Relaxed structures from a DFT study of As on P's site at the In core of the 90° Shockley partial in InP (F-43m)

They can include metastable forms and reference structures, such as a clean host or a free molecule. Learned potentials proposed many of the starting structures, and made any amorphous part.

The defect in the dipole's cell (AsIn288P287), relaxed in r2SCAN:
576
Lattice="20.4103 -20.5032 0.021 22.9027 20.5032 -0.0398 0 0 16.707" pbc="T T T"
P 11.417 -10.67 0.023
P 21.138 -7.262 0.002
P 28.302 -7.266 0
In 8.951 -6.367 0.018
In 23.547 -6.398 0
In 30.701 -6.433 0.022
P 30.781 -3.866 0.009
P 37.69 -3.931 -0.001
P 8.829 -3.812 0.023
P 16.505 -3.843 0.003
P 23.698 -3.837 -0.005
In 3.959 -2.977 0.006
In 18.946 -2.985 0.002
In 1.103 0.427 0.002
In 8.175 0.416 0.04
P 36.876 2.936 -0.007
P 22.075 2.991 -0.011
In 17.377 3.901 -0.006
In 24.49 3.867 -0.013
P 17.442 6.445 0.003
P 24.6 6.422 -0.006
P 31.883 6.36 0.039
In 19.832 7.283 -0.005
In 27.02 7.268 0
In 34.307 7.252 -0.006
P 12.646 9.79 -0.015
P 19.841 9.833 0.003
P 27.052 9.828 -0.006
In 15.04 10.624 0.031
In 22.236 10.694 -0.01
In 29.471 10.686 0.008
P 29.438 13.248 -0.014
P 22.182 13.251 -0.015
In 17.39 14.024 -0.004
In 24.586 14.106 -0.021
In 19.636 17.493 -0.032
P 3.527 -0.44 0.067
In 31.867 3.782 0.113
P 15.004 13.173 0.087
In 14.546 0.595 0.194
In 33.183 -3.088 0.288
P 33.931 -0.617 0.902
In 12.055 0.603 1.464
P 36.004 -0.629 1.743
P 12.753 -3.719 1.941
In 12.672 -6.297 2.03
P 30.053 -0.498 2.006
In 25.392 0.447 1.99
In 40.844 0.448 2.039
P 11.426 3.045 2.013
In 6.751 3.899 2.033
In 13.788 3.945 2.046
In 9.063 7.28 2.028
In 23.221 17.511 2.049
P 22.836 20.057 2.046
P 17.621 -17.507 2.089
In 20.033 -16.648 2.094
P 19.911 -14.094 2.092
P 27.079 -14.058 2.066
In 15.031 -13.27 2.1
In 22.318 -13.241 2.09
P 15.039 -10.692 2.098
P 22.285 -10.684 2.087
P 29.447 -10.68 2.076
In 31.857 -9.901 2.087
In 10.216 -9.761 2.115
In 17.465 -9.824 2.096
In 24.684 -9.821 2.087
P 31.843 -7.362 2.092
P 17.52 -7.257 2.1
P 24.721 -7.266 2.085
P 10.231 -7.175 2.104
In 19.946 -6.404 2.093
In 27.12 -6.422 2.084
P 27.229 -3.863 2.075
P 5.211 -3.816 2.109
P 20.11 -3.844 2.101
In 36.513 -3.143 2.102
In 22.531 -2.966 2.081
In 29.624 -3.039 2.093
In 7.631 -2.912 2.148
In 15.281 -2.924 2.058
P 15.908 -0.438 2.115
P 22.953 -0.426 2.058
In 4.776 0.432 2.133
In 18.282 0.426 2.105
P 4.387 2.978 2.071
P 18.508 2.983 2.081
P 25.712 2.994 2.062
In 35.544 3.721 2.08
In 28.165 3.827 2.072
In 20.9 3.855 2.082
P 35.507 6.318 2.069
P 21.006 6.411 2.085
P 28.244 6.394 2.082
P 13.84 6.478 2.08
In 30.677 7.242 2.132
In 16.245 7.263 2.092
In 23.405 7.281 2.084
P 16.244 9.809 2.115
P 23.436 9.84 2.082
P 30.706 9.823 2.096
In 18.635 10.661 2.093
In 25.846 10.699 2.082
P 18.584 13.214 2.094
P 25.809 13.26 2.072
In 20.969 14.085 2.076
In 28.226 14.128 2.077
P 20.834 16.641 2.058
In 34.224 -6.542 2.222
P 7.227 -0.373 2.256
P 33.034 2.885 2.251
P 34.165 -4.003 2.409
In 32.354 0.416 2.652
P 12.319 -0.416 3.854
In 28.833 0.43 4.038
In 37.082 0.427 3.992
In 11.646 -2.882 4.096
P 26.449 -0.438 4.129
P 39.56 -0.438 4.056
P 14.923 2.974 4.119
P 36.848 2.97 4.15
P 7.873 3.107 4.141
In 39.288 3.838 4.131
In 10.264 3.941 4.111
P 10.254 6.483 4.118
P 24.431 16.648 4.143
In 19.635 17.525 4.133
P 21.225 -17.518 4.181
In 23.625 -16.66 4.184
P 16.277 -14.107 4.182
P 23.504 -14.106 4.179
In 25.899 -13.25 4.172
In 18.697 -13.247 4.179
P 11.421 -10.678 4.195
P 18.678 -10.687 4.178
P 25.852 -10.698 4.174
In 28.249 -9.872 4.168
In 13.836 -9.766 4.173
In 21.091 -9.831 4.177
P 21.142 -7.273 4.175
P 28.248 -7.33 4.173
P 13.862 -7.183 4.152
In 30.66 -6.594 4.186
In 16.313 -6.364 4.183
In 23.546 -6.403 4.172
In 9.03 -6.232 4.194
P 30.642 -4.07 4.165
P 37.701 -3.905 4.204
P 16.434 -3.8 4.189
P 23.692 -3.846 4.168
P 9.063 -3.626 4.199
In 3.93 -2.989 4.187
In 18.902 -2.964 4.178
In 26.095 -2.985 4.162
P 3.531 -0.446 4.176
P 19.366 -0.433 4.233
In 1.129 0.434 4.152
In 14.716 0.401 4.192
In 21.795 0.438 4.176
P 29.359 2.949 4.183
P 22.089 2.989 4.164
In 17.312 3.83 4.161
In 24.506 3.859 4.154
P 17.408 6.39 4.179
P 24.617 6.421 4.164
P 31.88 6.354 4.244
In 19.802 7.249 4.172
In 34.31 7.239 4.164
In 12.652 7.288 4.168
In 27.036 7.283 4.166
P 12.639 9.828 4.174
P 19.827 9.805 4.177
P 27.08 9.852 4.165
In 15.048 10.612 4.211
In 22.221 10.677 4.171
In 29.502 10.736 4.175
P 22.172 13.234 4.164
P 29.508 13.317 4.159
In 17.392 14.042 4.188
In 24.574 14.094 4.158
In 31.851 3.775 4.333
P 15.024 13.152 4.264
In 8.356 0.589 4.381
In 32.928 -3.126 4.489
P 32.255 -0.636 5.128
In 10.842 0.591 5.65
P 30.177 -0.631 5.949
P 36.12 -0.503 6.137
In 40.815 0.432 6.147
In 29.586 -3.126 6.239
In 25.362 0.462 6.246
P 11.43 3.039 6.174
In 20.891 3.841 6.248
In 13.82 3.857 6.221
In 28.13 3.858 6.244
P 13.834 6.414 6.237
In 9.063 7.278 6.219
P 25.801 13.243 6.243
In 20.969 14.093 6.248
In 28.216 14.107 6.241
P 20.828 16.652 6.226
In 23.216 17.523 6.227
P 22.844 20.073 6.194
P 17.598 -17.519 6.262
In 20.017 -16.661 6.267
P 19.901 -14.104 6.27
P 27.08 -14.065 6.274
In 22.31 -13.251 6.268
In 15.072 -13.221 6.269
P 15.054 -10.655 6.257
P 22.277 -10.693 6.267
P 29.447 -10.679 6.26
In 31.852 -9.879 6.288
In 10.218 -9.763 6.281
In 17.48 -9.813 6.264
In 24.676 -9.83 6.259
P 17.531 -7.254 6.256
P 24.707 -7.276 6.263
P 31.843 -7.338 6.299
P 10.232 -7.177 6.279
In 27.109 -6.451 6.265
In 19.955 -6.403 6.261
In 12.673 -6.299 6.264
P 27.194 -3.897 6.261
P 5.198 -3.843 6.263
P 20.109 -3.848 6.254
P 12.745 -3.715 6.27
In 36.505 -3.05 6.276
In 22.531 -2.975 6.257
In 7.61 -2.919 6.264
In 15.252 -2.91 6.3
P 6.988 -0.432 6.315
P 22.958 -0.437 6.261
In 4.62 0.425 6.298
In 18.123 0.432 6.306
P 4.379 2.983 6.257
P 18.486 2.978 6.254
P 25.692 3.006 6.253
In 35.637 3.846 6.279
In 6.754 3.888 6.257
P 21.001 6.401 6.258
P 28.234 6.417 6.263
P 35.557 6.406 6.254
In 16.228 7.244 6.269
In 23.403 7.268 6.251
In 30.664 7.27 6.307
P 16.24 9.794 6.297
P 23.433 9.828 6.255
P 30.702 9.843 6.271
In 18.632 10.646 6.265
In 25.844 10.684 6.252
P 18.591 13.198 6.266
In 34.234 -6.532 6.368
P 15.663 -0.374 6.415
P 33.218 2.941 6.432
P 34.189 -3.987 6.486
In 33.843 0.465 6.824
P 10.572 -0.433 8.027
In 29.132 0.437 8.191
In 37.358 0.404 8.17
In 25.893 -13.202 8.347
P 25.871 -10.653 8.349
In 28.276 -9.821 8.346
P 13.896 -7.229 8.328
In 16.336 -6.394 8.35
P 16.488 -3.841 8.345
P 23.7 -3.837 8.346
In 18.933 -2.985 8.349
In 26.105 -2.959 8.341
In 11.269 -2.9 8.252
P 19.368 -0.451 8.343
P 39.743 -0.455 8.28
P 26.647 -0.431 8.259
In 21.771 0.442 8.328
P 36.876 2.936 8.346
P 7.931 2.983 8.322
P 22.074 2.991 8.342
P 29.393 2.978 8.311
P 15.003 3.109 8.333
In 10.29 3.898 8.272
In 17.378 3.901 8.347
In 24.49 3.867 8.34
In 39.291 3.852 8.324
P 10.252 6.445 8.299
P 24.6 6.422 8.347
In 12.654 7.248 8.325
In 19.832 7.282 8.348
In 34.307 7.255 8.347
P 12.646 9.79 8.338
P 27.054 9.829 8.348
In 22.236 10.694 8.344
P 29.44 13.25 8.339
P 22.181 13.251 8.338
In 17.389 14.024 8.349
In 24.585 14.106 8.332
P 24.449 16.661 8.314
In 19.635 17.493 8.322
P 21.215 -17.521 8.357
In 23.613 -16.658 8.361
P 16.28 -14.093 8.36
P 23.509 -14.099 8.357
In 18.701 -13.238 8.36
P 11.418 -10.665 8.376
P 18.676 -10.677 8.357
In 13.844 -9.798 8.352
In 21.091 -9.823 8.355
P 21.139 -7.263 8.355
P 28.302 -7.266 8.354
In 8.951 -6.362 8.369
In 23.547 -6.398 8.353
In 30.702 -6.433 8.376
P 30.782 -3.866 8.362
P 37.69 -3.931 8.353
P 8.849 -3.808 8.367
In 3.957 -2.977 8.358
P 3.527 -0.44 8.419
In 1.104 0.427 8.356
In 8.182 0.408 8.388
P 17.442 6.445 8.357
P 31.884 6.363 8.393
In 27.02 7.268 8.353
P 19.841 9.833 8.356
In 15.04 10.624 8.384
In 29.473 10.688 8.361
P 15.004 13.173 8.441
In 14.545 0.596 8.545
In 31.867 3.784 8.467
In 33.184 -3.088 8.642
P 33.931 -0.617 9.256
In 12.054 0.607 9.809
P 36.004 -0.63 10.096
P 12.756 -3.717 10.265
In 25.392 0.448 10.343
P 17.622 -17.507 10.442
In 20.033 -16.648 10.448
P 19.911 -14.094 10.446
P 27.08 -14.061 10.42
In 15.031 -13.269 10.45
In 22.318 -13.241 10.444
P 15.039 -10.692 10.442
P 22.285 -10.684 10.441
P 29.447 -10.681 10.43
In 31.857 -9.902 10.441
In 17.465 -9.824 10.447
In 24.684 -9.821 10.441
P 31.843 -7.362 10.446
P 24.721 -7.266 10.439
In 19.946 -6.404 10.444
In 27.12 -6.422 10.438
In 12.673 -6.295 10.383
P 27.229 -3.863 10.428
P 20.11 -3.844 10.444
In 22.531 -2.966 10.43
In 29.624 -3.039 10.447
In 15.283 -2.924 10.41
P 30.053 -0.498 10.359
P 22.953 -0.426 10.409
In 40.844 0.448 10.393
P 4.389 2.978 10.424
P 11.424 3.048 10.362
P 18.508 2.984 10.435
P 25.712 2.995 10.415
In 35.544 3.721 10.433
In 28.165 3.827 10.425
In 6.753 3.895 10.384
In 13.788 3.944 10.398
In 20.9 3.855 10.436
P 35.507 6.318 10.421
P 21.006 6.412 10.438
P 28.244 6.394 10.435
P 13.84 6.478 10.433
In 9.063 7.28 10.382
In 16.245 7.263 10.445
In 23.405 7.281 10.437
P 23.436 9.84 10.435
P 30.707 9.824 10.45
In 18.634 10.661 10.446
In 25.846 10.699 10.435
P 18.584 13.214 10.447
P 25.81 13.26 10.425
In 20.969 14.085 10.429
In 28.226 14.128 10.43
P 20.834 16.641 10.411
In 23.221 17.511 10.403
P 22.837 20.057 10.4
In 10.216 -9.76 10.47
P 17.519 -7.257 10.452
P 10.232 -7.174 10.455
P 5.212 -3.816 10.457
In 36.512 -3.143 10.456
In 7.633 -2.914 10.489
P 15.908 -0.438 10.466
In 4.779 0.432 10.484
In 18.282 0.426 10.459
In 30.677 7.243 10.486
P 16.244 9.809 10.468
In 34.224 -6.542 10.576
P 7.232 -0.375 10.605
P 33.034 2.885 10.604
P 34.165 -4.003 10.763
In 32.354 0.416 11.005
P 12.315 -0.404 12.197
In 37.082 0.427 12.345
In 11.614 -2.863 12.393
P 39.561 -0.438 12.41
In 28.832 0.429 12.391
P 21.225 -17.519 12.534
In 23.626 -16.66 12.536
P 16.276 -14.106 12.533
P 23.504 -14.106 12.532
In 25.899 -13.251 12.525
In 18.697 -13.247 12.532
P 11.421 -10.681 12.548
P 18.677 -10.687 12.531
P 25.852 -10.699 12.527
In 28.249 -9.873 12.522
In 13.838 -9.776 12.521
In 21.09 -9.831 12.529
P 21.141 -7.272 12.528
P 28.248 -7.331 12.527
P 13.867 -7.195 12.497
In 30.66 -6.595 12.54
In 16.315 -6.365 12.537
In 23.545 -6.402 12.524
In 9.029 -6.236 12.546
P 30.641 -4.07 12.519
P 16.452 -3.802 12.533
P 23.69 -3.846 12.519
P 9.049 -3.629 12.544
In 3.934 -2.988 12.538
In 18.915 -2.964 12.525
In 26.094 -2.985 12.514
P 3.534 -0.446 12.528
P 26.449 -0.438 12.482
In 1.131 0.434 12.504
In 14.717 0.401 12.542
In 21.798 0.439 12.528
P 29.358 2.949 12.536
P 14.923 2.974 12.471
P 22.091 2.99 12.517
P 36.848 2.97 12.503
P 7.874 3.105 12.495
In 17.311 3.832 12.514
In 39.288 3.838 12.484
In 10.265 3.937 12.464
In 24.507 3.859 12.507
P 17.408 6.391 12.532
P 24.617 6.421 12.518
P 10.255 6.48 12.472
In 19.803 7.25 12.525
In 34.31 7.236 12.517
In 12.652 7.287 12.521
In 27.035 7.283 12.519
P 12.639 9.827 12.527
P 19.827 9.806 12.53
P 27.079 9.852 12.518
In 22.222 10.677 12.524
In 29.501 10.735 12.528
P 22.173 13.235 12.517
P 29.507 13.316 12.512
In 17.392 14.042 12.542
In 24.575 14.094 12.511
P 24.433 16.649 12.495
In 19.635 17.525 12.487
P 37.701 -3.905 12.558
P 19.37 -0.432 12.585
P 31.879 6.352 12.597
In 15.048 10.612 12.564
P 15.025 13.152 12.618
In 8.353 0.586 12.736
In 31.85 3.773 12.686
In 32.927 -3.126 12.842
P 32.254 -0.636 13.481
In 10.84 0.586 14.005
P 30.176 -0.631 14.302
P 36.12 -0.503 14.49
In 40.816 0.432 14.5
P 11.429 3.035 14.529
P 22.845 20.073 14.547
P 17.598 -17.518 14.615
In 20.017 -16.661 14.62
P 19.9 -14.104 14.623
P 27.08 -14.065 14.627
In 22.31 -13.251 14.622
In 15.072 -13.224 14.622
P 15.053 -10.658 14.61
P 22.276 -10.692 14.621
P 29.448 -10.681 14.613
In 31.852 -9.879 14.641
In 10.212 -9.775 14.635
In 17.479 -9.815 14.617
In 24.675 -9.83 14.612
P 17.532 -7.255 14.61
P 24.706 -7.275 14.616
P 10.221 -7.192 14.632
In 27.108 -6.45 14.618
In 12.671 -6.352 14.618
In 19.956 -6.402 14.615
P 27.192 -3.896 14.614
P 5.197 -3.843 14.617
P 20.112 -3.847 14.608
As 12.747 -3.704 14.629
In 29.584 -3.126 14.592
In 36.505 -3.051 14.63
In 22.533 -2.975 14.61
In 7.607 -2.916 14.618
P 22.958 -0.437 14.615
In 25.363 0.461 14.599
P 4.378 2.983 14.611
P 18.49 2.986 14.607
P 25.692 3.005 14.607
In 20.895 3.844 14.601
In 35.637 3.845 14.632
In 6.753 3.888 14.61
In 13.82 3.855 14.575
In 28.13 3.856 14.598
P 13.834 6.413 14.591
P 21.002 6.404 14.611
P 28.232 6.415 14.616
P 35.556 6.404 14.608
In 16.228 7.244 14.623
In 9.065 7.275 14.573
In 23.404 7.269 14.604
P 23.434 9.829 14.609
P 30.696 9.836 14.624
In 18.633 10.646 14.619
In 25.844 10.684 14.606
P 18.591 13.198 14.619
P 25.801 13.244 14.597
In 20.97 14.093 14.602
In 28.216 14.107 14.594
P 20.83 16.652 14.579
In 23.218 17.523 14.581
P 31.843 -7.338 14.652
In 34.234 -6.532 14.721
In 15.317 -2.892 14.654
P 6.986 -0.429 14.672
In 4.618 0.425 14.651
In 18.134 0.442 14.659
In 30.662 7.265 14.661
P 16.24 9.793 14.65
P 34.189 -3.988 14.839
P 15.677 -0.356 14.767
P 33.218 2.94 14.786
In 33.843 0.464 15.177
P 10.562 -0.419 16.392
In 29.131 0.436 16.545
In 37.358 0.403 16.523
P 39.743 -0.455 16.633
P 26.646 -0.431 16.613
In 10.291 3.893 16.628
P 21.214 -17.521 16.711
In 23.612 -16.658 16.715
P 16.279 -14.093 16.715
P 23.508 -14.098 16.71
In 18.7 -13.238 16.714
In 25.892 -13.201 16.699
P 18.675 -10.677 16.711
P 25.871 -10.652 16.702
In 13.847 -9.81 16.712
In 21.09 -9.823 16.709
In 28.275 -9.821 16.699
P 13.9 -7.244 16.691
In 16.338 -6.397 16.703
In 26.104 -2.959 16.696
In 11.233 -2.883 16.666
P 19.371 -0.45 16.697
In 21.773 0.443 16.683
P 7.928 2.989 16.678
P 29.392 2.977 16.665
P 15.002 3.108 16.688
In 39.291 3.852 16.678
P 10.253 6.441 16.654
In 12.654 7.247 16.678
P 24.45 16.662 16.668
